Relaxed structures from a DFT study of these cases:
- the reaction MoCl5 → MoCl5* (in which the surface's Si-N bond parts) on amorphous Si3N4 with 4.3 NH2 and 4.3 NH per nm²
- the reaction N-H* + MoCl5 → N-MoCl4* + HCl on amorphous Si3N4 with 4.3 NH2 and 4.3 NH per nm²
- MoCl5 adsorbed on amorphous Si3N4 with 4.3 NH2 and 4.3 NH per nm²

They can include metastable forms and reference structures, such as a clean host or a free molecule. Learned potentials proposed many of the starting structures, and made any amorphous part.

A slab (Cl4H27MoN46Si31, net moment 1 μB), relaxed in r2SCAN+rVV10 with the first 39 atoms held:
109
Lattice="10.7284 0 0 0.5929 10.8538 0 0 0 30" pbc="T T F"
H 2.188 4.547 6
H 5.754 2.33 6.18
H 10.494 4.26 6.169
H 3.997 7.335 6.398
H 6.981 8.052 6.418
H 3.483 2.948 6.589
H 6.258 10.457 6.727
H 5.228 4.858 6.786
Si 1.007 4.578 6.898
H 1.956 8.568 7.009
H 10.335 1.802 7.178
N 3.734 6.919 7.282
Si 5.192 1.868 7.478
N 3.711 2.662 7.536
N 8.811 6.255 7.483
H 2.967 10.382 7.474
N 5.474 0.144 7.553
H 8.732 0.884 7.606
H 11.187 8.916 7.608
N 0.959 6.191 7.706
Si 7.428 7.49 7.714
N 8.138 0.096 7.828
Si 4.791 5.75 7.882
Si 2.231 7.385 7.867
N 10.335 8.554 8.019
N 1.193 3.546 8.275
Si 10.277 6.88 8.401
N 3.258 10.443 8.433
Si 10.619 2.415 8.501
N 6.178 6.616 8.522
Si 6.696 0.455 8.708
N 6.376 2.136 8.839
Si 2.89 3.427 8.774
Si 9.291 9.658 8.783
Si 8.696 4.95 8.914
N 7.897 8.588 8.904
N 9.094 3.269 8.985
N 3.942 4.813 9.137
N 2.371 7.853 9.543
Si 2.263 0.795 9.617
N 0.543 1.14 9.557
Si 3.491 9.264 9.632
Si 7.493 3.03 9.844
N 9.803 5.966 9.791
N 7.277 4.744 9.894
N 3.068 2.27 10.009
N 4.98 8.624 10.002
Si 6.638 8.918 10.044
Si 6.426 6.206 10.219
N 7.102 10.532 10.339
N 9.645 10.53 10.306
Si 3.935 5.092 10.82
N 3.432 10.561 10.805
Si 10.525 0.268 10.892
Si 1.967 7.083 11.097
N 7.03 7.594 11.112
N 5.009 6.288 11.234
N 2.298 5.342 11.258
N 7.78 2.463 11.465
Si 10.015 5.761 11.453
Si 8.425 10.342 11.503
Si 3.664 2.447 11.629
N 4.643 3.793 11.608
Si 4.703 7.943 11.626
N 0.971 9.677 11.594
N 10.516 4.122 11.831
N 0.391 7.044 11.788
N 3.03 7.996 12.139
N 4.739 1.264 12.24
N 10.48 1.365 12.254
Si 9.408 2.762 12.295
Si 1.444 4.22 12.287
N 8.969 8.864 12.341
Si 4.376 10.704 12.268
Si 10.636 8.592 12.422
H 5.03 4.06 12.508
N 8.719 6.034 12.525
Si 6.445 1.771 12.564
N 2.225 2.718 12.604
Si 7.916 7.527 12.563
N 5.252 9.276 12.596
Si 2.143 9.375 12.843
N 7.381 0.38 12.889
Si 1.252 1.395 13.245
H 8.581 5.327 13.242
N 2.938 10.844 13.305
H 5.792 9.132 13.445
H 1.079 6.089 13.67
H 7.89 10.685 13.732
N 6.206 2.795 13.897
N 8.992 3.261 13.895
N 1.469 5.144 13.858
N 0.849 8.835 13.865
H 6.79 3.584 14.121
N 7.091 7.737 14.061
H 8.423 2.62 14.437
H 5.322 2.818 14.382
H 9.821 3.466 14.447
H 6.396 7.063 14.361
Cl 4.49 5.632 14.595
H 0.918 8.284 14.707
N 0.696 1.807 14.802
H 7.697 7.951 14.842
H 10.574 1.35 15.099
Mo 2.343 5.085 15.463
H 1.363 1.816 15.56
Cl 3.368 3.168 16.185
Cl 2.419 7.115 16.476
Cl 0.557 4.57 16.863

A slab (Cl5H28MoN46Si31, net moment 1 μB), relaxed in r2SCAN+rVV10 with the first 39 atoms held:
111
Lattice="10.7284 0 0 0.5929 10.8538 0 0 0 30" pbc="T T F"
H 2.188 4.547 6
H 5.754 2.33 6.18
H 10.494 4.261 6.169
H 3.997 7.335 6.398
H 6.981 8.052 6.417
H 3.483 2.948 6.589
H 6.258 10.457 6.727
H 5.228 4.859 6.786
Si 1.007 4.577 6.898
H 1.956 8.568 7.009
H 10.335 1.802 7.178
N 3.734 6.919 7.282
Si 5.192 1.868 7.478
N 3.711 2.662 7.536
N 8.811 6.255 7.483
H 2.967 10.382 7.474
N 5.474 0.144 7.553
H 8.732 0.884 7.606
H 11.187 8.916 7.608
N 0.959 6.191 7.706
Si 7.428 7.49 7.714
N 8.138 0.096 7.828
Si 4.791 5.75 7.882
Si 2.231 7.385 7.867
N 10.335 8.554 8.019
N 1.193 3.546 8.275
Si 10.277 6.88 8.401
N 3.258 10.443 8.433
Si 10.619 2.415 8.501
N 6.178 6.616 8.522
Si 6.697 0.455 8.707
N 6.376 2.136 8.839
Si 2.889 3.427 8.774
Si 9.291 9.658 8.783
Si 8.696 4.95 8.914
N 7.897 8.588 8.904
N 9.094 3.269 8.985
N 3.942 4.813 9.137
N 2.371 7.853 9.543
Si 2.258 0.79 9.616
N 0.538 1.136 9.564
Si 3.49 9.26 9.627
Si 7.493 3.033 9.842
N 9.81 5.964 9.79
N 7.27 4.744 9.877
N 3.081 2.254 9.986
N 4.981 8.629 9.99
Si 6.638 8.929 10.037
Si 6.434 6.209 10.223
N 7.11 10.537 10.346
N 9.65 10.505 10.318
Si 3.94 5.095 10.822
N 3.419 10.552 10.809
Si 10.52 0.266 10.902
Si 1.962 7.077 11.106
N 7.012 7.618 11.114
N 5.015 6.288 11.245
N 2.31 5.349 11.293
N 7.784 2.468 11.46
Si 9.996 5.758 11.456
Si 8.429 10.315 11.523
Si 3.681 2.445 11.597
N 4.652 3.791 11.586
Si 4.73 7.951 11.616
N 0.952 9.675 11.641
N 0.386 7.035 11.802
N 10.501 4.126 11.859
N 3.041 7.996 12.126
N 4.752 1.268 12.222
N 10.486 1.363 12.263
Si 9.407 2.756 12.301
Si 1.441 4.217 12.283
Si 4.387 10.714 12.265
N 8.618 5.975 12.431
N 8.976 8.841 12.374
N 2.235 2.71 12.54
H 5.13 3.983 12.465
Si 10.637 8.555 12.454
Si 6.46 1.759 12.556
Si 7.898 7.509 12.572
N 5.244 9.286 12.598
Si 2.19 9.381 12.808
N 7.369 0.357 12.892
Si 1.271 1.42 13.228
N 2.341 0.007 13.293
H 8.625 5.406 13.27
H 5.804 9.136 13.436
N 6.182 2.878 13.819
H 8.125 10.789 13.798
N 8.985 3.14 13.933
N 0.936 8.751 13.908
N 1.428 4.872 14.007
N 7.025 7.687 14.038
H 6.958 3.404 14.197
H 0.672 5.556 14.236
H 2.279 5.351 14.325
H 6.365 6.97 14.314
H 8.634 2.352 14.47
H 5.479 2.654 14.507
H 9.76 3.516 14.465
H 1.275 4.054 14.62
N 0.847 1.965 14.808
H 7.619 7.902 14.833
H 10.769 1.48 15.202
Cl 10.016 6.776 15.2
H 1.602 1.782 15.464
Cl 2.768 7.101 15.79
Mo 0.92 8.632 15.788
Cl 9.849 10.292 15.76
Cl 2.415 10.215 16.504
Cl 10.941 8.036 17.891

A slab (H28N46Si31), relaxed in r2SCAN+rVV10 with the first 39 atoms held:
105
Lattice="10.7284 0 0 0.5929 10.8538 0 0 0 30" pbc="T T F"
H 2.188 4.547 6
H 5.754 2.33 6.18
H 10.494 4.261 6.169
H 3.997 7.335 6.398
H 6.981 8.052 6.417
H 3.483 2.948 6.589
H 6.258 10.457 6.727
H 5.228 4.859 6.786
Si 1.007 4.577 6.898
H 1.956 8.568 7.009
H 10.335 1.802 7.178
N 3.734 6.919 7.282
Si 5.192 1.868 7.478
N 3.711 2.662 7.536
N 8.811 6.255 7.483
H 2.967 10.382 7.474
N 5.474 0.144 7.553
H 8.732 0.884 7.606
H 11.187 8.916 7.608
N 0.959 6.191 7.706
Si 7.428 7.49 7.714
N 8.138 0.096 7.828
Si 4.791 5.75 7.882
Si 2.231 7.385 7.867
N 10.335 8.554 8.019
N 1.193 3.546 8.275
Si 10.277 6.88 8.401
N 3.258 10.443 8.433
Si 10.619 2.415 8.501
N 6.178 6.616 8.522
Si 6.697 0.455 8.707
N 6.376 2.136 8.839
Si 2.889 3.427 8.774
Si 9.291 9.658 8.783
Si 8.696 4.95 8.914
N 7.897 8.588 8.904
N 9.094 3.269 8.985
N 3.942 4.813 9.137
N 2.371 7.853 9.543
Si 2.256 0.794 9.615
N 0.538 1.14 9.562
Si 3.483 9.266 9.639
Si 7.495 3.031 9.833
N 9.806 5.949 9.782
N 7.275 4.743 9.894
N 3.06 2.272 10.009
N 4.979 8.627 10.005
Si 6.639 8.922 10.046
Si 6.433 6.21 10.219
N 7.11 10.534 10.348
N 9.65 10.518 10.312
Si 3.936 5.106 10.816
N 3.431 10.572 10.804
Si 10.546 0.224 10.899
Si 1.944 7.115 11.105
N 7.052 7.595 11.099
N 2.307 5.359 11.271
N 5.023 6.288 11.256
Si 10.012 5.776 11.447
N 7.778 2.461 11.458
Si 8.444 10.317 11.515
Si 3.662 2.449 11.62
N 4.635 3.795 11.596
Si 4.685 7.951 11.623
N 0.983 9.66 11.619
N 11.096 7.049 11.755
N 10.499 4.127 11.864
Si 1.436 4.234 12.244
N 3.035 7.987 12.155
N 4.72 1.262 12.255
N 10.494 1.359 12.256
Si 9.409 2.739 12.276
Si 4.34 10.693 12.277
N 8.971 8.863 12.395
Si 6.437 1.755 12.533
H 5.129 4.003 12.458
N 8.706 6.022 12.516
Si 10.67 8.574 12.547
N 2.225 2.743 12.605
Si 7.923 7.527 12.554
N 5.257 9.282 12.591
N 7.391 0.389 12.897
Si 2.073 9.318 12.967
Si 1.262 1.395 13.226
H 8.556 5.317 13.227
N 2.917 10.836 13.33
H 5.742 9.118 13.467
H 7.862 10.664 13.716
N 6.174 2.875 13.812
H 1.132 6.155 13.822
N 8.991 3.131 13.923
N 1.489 5.181 13.905
N 0.881 8.651 13.955
N 7.042 7.645 14.05
H 6.929 3.42 14.199
H 2.458 5.272 14.207
H 6.442 6.866 14.293
H 8.514 2.352 14.37
H 5.428 2.684 14.463
H 9.852 3.241 14.453
H 0.985 4.695 14.645
N 0.799 1.901 14.831
H 7.64 7.849 14.842
H 0.082 1.292 15.217
H 1.593 1.826 15.458

A slab (H28N46Si31), relaxed in r2SCAN+rVV10 with the first 39 atoms held:
105
Lattice="10.7284 0 0 0.5929 10.8538 0 0 0 30" pbc="T T F"
H 2.188 4.547 6
H 5.754 2.33 6.18
H 10.494 4.26 6.169
H 3.997 7.335 6.398
H 6.981 8.052 6.418
H 3.483 2.948 6.589
H 6.258 10.457 6.727
H 5.228 4.858 6.786
Si 1.007 4.578 6.898
H 1.956 8.568 7.009
H 10.335 1.802 7.178
N 3.734 6.919 7.282
Si 5.192 1.868 7.478
N 3.711 2.662 7.536
N 8.811 6.255 7.483
H 2.967 10.382 7.474
N 5.474 0.144 7.553
H 8.732 0.884 7.606
H 11.187 8.916 7.608
N 0.959 6.191 7.706
Si 7.428 7.49 7.714
N 8.138 0.096 7.828
Si 4.791 5.75 7.882
Si 2.231 7.385 7.867
N 10.335 8.554 8.019
N 1.193 3.546 8.276
Si 10.277 6.88 8.401
N 3.258 10.443 8.433
Si 10.619 2.415 8.501
N 6.178 6.616 8.522
Si 6.696 0.455 8.708
N 6.376 2.136 8.84
Si 2.89 3.427 8.774
Si 9.291 9.658 8.783
Si 8.696 4.95 8.914
N 7.897 8.588 8.904
N 9.094 3.269 8.985
N 3.942 4.813 9.137
N 2.371 7.853 9.543
Si 2.26 0.795 9.617
N 0.538 1.136 9.561
Si 3.486 9.261 9.627
Si 7.497 3.029 9.837
N 9.801 5.961 9.785
N 7.273 4.739 9.889
N 3.073 2.263 10.001
N 4.979 8.624 9.999
Si 6.639 8.916 10.039
Si 6.425 6.198 10.215
N 7.1 10.53 10.345
N 9.644 10.518 10.316
Si 3.918 5.097 10.823
N 3.428 10.558 10.806
Si 10.523 0.267 10.898
Si 1.96 7.069 11.098
N 7.04 7.587 11.095
N 5.013 6.283 11.249
N 2.293 5.347 11.272
Si 10.039 5.742 11.447
N 7.79 2.459 11.457
Si 8.423 10.337 11.511
Si 3.647 2.448 11.627
N 4.626 3.793 11.601
Si 4.699 7.943 11.614
N 0.965 9.683 11.612
N 10.532 4.11 11.812
N 11.106 7.057 11.751
N 3.032 7.987 12.147
N 4.74 1.27 12.244
N 10.478 1.355 12.269
Si 9.439 2.778 12.273
Si 4.38 10.705 12.261
Si 1.457 4.262 12.396
Si 10.635 8.575 12.421
N 8.957 8.863 12.377
Si 6.452 1.777 12.538
H 5.093 4.015 12.475
N 8.72 6.015 12.501
Si 7.921 7.504 12.539
N 2.217 2.694 12.593
N 5.265 9.275 12.584
Si 2.143 9.365 12.84
N 7.385 0.391 12.899
Si 1.265 1.389 13.232
H 8.61 5.336 13.246
N 2.948 10.826 13.316
H 5.761 9.113 13.454
H 7.844 10.67 13.718
N 6.204 2.883 13.821
N 9.032 3.224 13.907
N 0.858 8.807 13.875
N 1.465 4.984 13.962
H 1.749 5.948 14.048
N 7.038 7.629 14.034
H 6.964 3.44 14.183
H 6.418 6.859 14.258
H 9.864 3.564 14.382
H 8.661 2.46 14.461
H 5.435 2.746 14.456
H 0.948 8.124 14.612
H 1.788 4.422 14.734
N 0.78 1.777 14.845
H 7.63 7.803 14.836
H 10.682 1.275 15.145
H 1.511 1.587 15.519
